Relaxed structures from a DFT study of the (10-12)[1-210] symmetric tilt grain boundary in hcp Ru

They can include metastable forms and reference structures, such as a clean host or a free molecule. Learned potentials proposed many of the starting structures, and made any amorphous part.

One form of the boundary (Ru32), relaxed in r2SCAN:
{"group": "Pmma", "cell": {"a": 25.388, "b": 2.704, "c": 6.333}, "sites": [["Ru", "2f", 0.25, 0.5, 0.3925], ["Ru", "2f", 0.25, 0.5, 0.8015], ["Ru", "4i", 0.0521, 0, 0.9773], ["Ru", "4i", 0.0715, 0, 0.568], ["Ru", "4i", 0.1731, 0, 0.5314], ["Ru", "4i", 0.1984, 0, 0.1], ["Ru", "4j", 0.0107, 0.5, 0.2947], ["Ru", "4j", 0.1145, 0.5, 0.254], ["Ru", "4j", 0.1349, 0.5, 0.8465]]}

One form of the boundary (Ru32), relaxed in r2SCAN:
{"group": "Pmma", "cell": {"a": 25.388, "b": 2.704, "c": 6.333}, "sites": [["Ru", "2f", 0.25, 0.5, 0.3925], ["Ru", "2f", 0.25, 0.5, 0.8015], ["Ru", "4i", 0.0521, 0, 0.9773], ["Ru", "4i", 0.0715, 0, 0.568], ["Ru", "4i", 0.1731, 0, 0.5314], ["Ru", "4i", 0.1984, 0, 0.1], ["Ru", "4j", 0.0107, 0.5, 0.2947], ["Ru", "4j", 0.1145, 0.5, 0.254], ["Ru", "4j", 0.1349, 0.5, 0.8465]]}

The boundary's supercell (Ru128), relaxed in r2SCAN:
128
Lattice="5.4082 6.3328 0 -5.4082 6.3328 0 0 0 25.3881" pbc="T T T"
Ru -4.056 6.479 0.271
Ru -1.352 6.479 0.271
Ru 1.352 6.479 0.271
Ru 4.057 6.479 0.271
Ru -2.704 4.47 1.319
Ru 0 4.47 1.319
Ru 2.704 4.47 1.319
Ru 0 10.803 1.319
Ru 0 1.869 1.866
Ru -2.704 8.202 1.866
Ru 0 8.202 1.866
Ru 2.704 8.201 1.866
Ru -4.056 6.192 2.913
Ru -1.352 6.192 2.913
Ru 1.352 6.192 2.914
Ru 4.056 6.192 2.914
Ru -1.352 3.601 3.409
Ru 1.352 3.602 3.408
Ru -1.352 9.934 3.409
Ru 1.352 9.933 3.409
Ru 0 1.613 4.498
Ru -2.704 7.945 4.498
Ru 0 7.945 4.498
Ru 2.704 7.945 4.497
Ru -2.704 5.366 5.016
Ru 0 5.366 5.016
Ru 2.703 5.365 5.017
Ru -0.001 11.699 5.017
Ru -1.353 3.369 5.986
Ru 1.351 3.368 5.987
Ru -1.352 9.702 5.987
Ru 1.352 9.702 5.987
Ru -4.056 6.969 6.631
Ru -1.353 6.969 6.631
Ru 1.352 6.968 6.631
Ru 4.056 6.969 6.631
Ru -0.001 2.486 7.939
Ru -2.705 5.077 7.941
Ru 0 5.077 7.941
Ru 2.704 5.077 7.94
Ru -2.704 8.819 7.939
Ru -0.001 8.818 7.94
Ru 2.704 8.818 7.94
Ru -0.001 11.409 7.939
Ru -4.056 6.968 9.249
Ru -1.352 6.967 9.249
Ru 1.351 6.967 9.249
Ru 4.055 6.968 9.249
Ru -1.353 3.364 9.893
Ru 1.352 3.366 9.893
Ru -1.353 9.698 9.893
Ru 1.351 9.697 9.893
Ru -2.705 5.361 10.861
Ru -0.001 5.361 10.861
Ru 2.704 5.362 10.862
Ru 0 11.694 10.862
Ru 0 1.608 11.382
Ru -2.704 7.94 11.382
Ru 0 7.94 11.382
Ru 2.704 7.94 11.382
Ru -1.352 3.596 12.471
Ru 1.352 3.596 12.471
Ru -1.352 9.929 12.471
Ru 1.352 9.929 12.471
Ru -4.057 6.186 12.965
Ru -1.352 6.186 12.965
Ru 1.352 6.186 12.965
Ru 4.056 6.187 12.965
Ru 0 1.863 14.013
Ru -2.704 8.196 14.013
Ru 0 8.196 14.013
Ru 2.704 8.196 14.013
Ru -2.704 4.464 14.56
Ru 0 4.464 14.56
Ru 2.704 4.464 14.56
Ru 0 10.797 14.56
Ru -4.056 6.474 15.608
Ru -1.352 6.474 15.608
Ru 1.352 6.474 15.607
Ru 4.056 6.474 15.607
Ru -1.352 2.732 16.103
Ru 1.352 2.732 16.103
Ru -1.352 9.064 16.102
Ru 1.352 9.065 16.103
Ru -2.704 4.721 17.191
Ru 0 4.721 17.192
Ru 2.704 4.721 17.192
Ru 0 11.053 17.192
Ru 0.001 0.967 17.711
Ru -2.703 7.3 17.711
Ru 0 7.3 17.71
Ru 2.704 7.3 17.71
Ru -1.352 2.964 18.681
Ru 1.352 2.964 18.681
Ru -1.351 9.297 18.681
Ru 1.353 9.297 18.681
Ru -4.056 5.697 19.325
Ru -1.352 5.697 19.325
Ru 1.353 5.697 19.325
Ru 4.056 5.696 19.325
Ru 0.001 1.256 20.633
Ru -2.704 3.847 20.634
Ru 0.001 3.847 20.634
Ru 2.704 3.847 20.633
Ru -2.704 7.588 20.634
Ru 0 7.588 20.635
Ru 2.705 7.589 20.635
Ru 0.001 10.179 20.633
Ru -4.055 5.698 21.943
Ru -1.351 5.698 21.943
Ru 1.352 5.699 21.943
Ru 4.056 5.698 21.943
Ru -1.351 2.969 22.587
Ru 1.353 2.968 22.587
Ru -1.352 9.3 22.587
Ru 1.353 9.301 22.587
Ru 0 0.971 23.556
Ru -2.704 7.304 23.556
Ru 0.001 7.304 23.555
Ru 2.705 7.304 23.555
Ru -2.704 4.726 24.076
Ru 0 4.726 24.076
Ru 2.704 4.725 24.076
Ru 0 11.058 24.076
Ru -1.352 2.737 25.165
Ru 1.352 2.737 25.165
Ru -1.352 9.069 25.165
Ru 1.352 9.069 25.165

The cleaved cell (Ru32), relaxed in r2SCAN:
32
Lattice="2.7041 0 0 0 6.3328 0 0 0 38.3881" pbc="T T F"
Ru 1.349 0.467 6.956
Ru 2.701 2.449 7.91
Ru 2.701 5.102 8.379
Ru 1.349 0.75 9.415
Ru 1.349 3.35 9.975
Ru 2.701 5.341 11.007
Ru 2.701 1.611 11.531
Ru 1.349 3.624 12.604
Ru 1.349 6.209 13.103
Ru 2.701 1.879 14.159
Ru 2.701 4.475 14.692
Ru 1.349 0.154 15.743
Ru 1.349 2.745 16.241
Ru 2.701 4.728 17.321
Ru 2.701 0.981 17.853
Ru 1.349 2.979 18.825
Ru 1.349 5.704 19.457
Ru 2.701 1.263 20.762
Ru 2.701 3.853 20.777
Ru 1.349 5.712 22.079
Ru 1.349 2.977 22.731
Ru 2.701 0.984 23.687
Ru 2.701 4.734 24.218
Ru 1.349 2.755 25.317
Ru 1.349 0.166 25.781
Ru 2.701 4.486 26.852
Ru 2.701 1.874 27.393
Ru 1.349 6.222 28.423
Ru 1.349 3.622 28.974
Ru 2.701 1.644 30.027
Ru 2.701 5.329 30.48
Ru 1.349 3.345 31.433
